Relaxed surfaces of NaSb2Te4 (R-3m)

Miller indices refer to the conventional cell with roughly a = 4.3 Å, c = 42.3 Å. A slab's termination, or an adsorbate's site, needn't be the most stable one. Unless it was free, the lattice is the bulk crystal's, which may come from another functional.

A (0001) slab (1 Na, 2 Sb and 4 Te atoms), relaxed in r2SCAN+rVV10:
7
Lattice="4.2149 0 0 -2.1075 3.6502 0 0 0 26.2038" pbc="T T F"
Te 0 0 7.426
Sb 0 2.433 9.165
Te 2.107 1.217 11.052
Na 0 0 13.102
Te 0 2.433 15.152
Sb 2.107 1.217 17.039
Te 0 0 18.778

A (10-14) slab (4 Na, 8 Sb and 16 Te atoms), relaxed in r2SCAN+rVV10:
28
Lattice="4.2149 0 0 0 15.2069 0 0 0 28.4678" pbc="T T F"
Te 0 4.263 8.161
Sb 2.107 6.499 8.302
Te 0 8.812 8.406
Na 2.107 11.233 8.898
Te 0 13.634 9.336
Sb 2.107 0.455 9.992
Te 0 2.82 10.536
Te 2.107 6.182 11.083
Sb 0 8.302 11.382
Te 2.107 10.53 12.134
Na 0 12.901 12.376
Te 2.107 15.197 12.796
Sb 0 2.286 13.67
Te 2.107 4.266 14.194
Te 0 7.436 14.273
Sb 2.107 9.417 14.798
Te 0 11.712 15.671
Na 2.107 14.008 16.092
Te 0 1.172 16.334
Sb 2.107 3.4 17.085
Te 0 5.52 17.385
Te 2.107 8.882 17.932
Sb 0 11.247 18.476
Te 2.107 13.275 19.131
Na 0 0.47 19.569
Te 2.107 2.89 20.062
Sb 0 5.203 20.166
Te 2.107 7.439 20.306
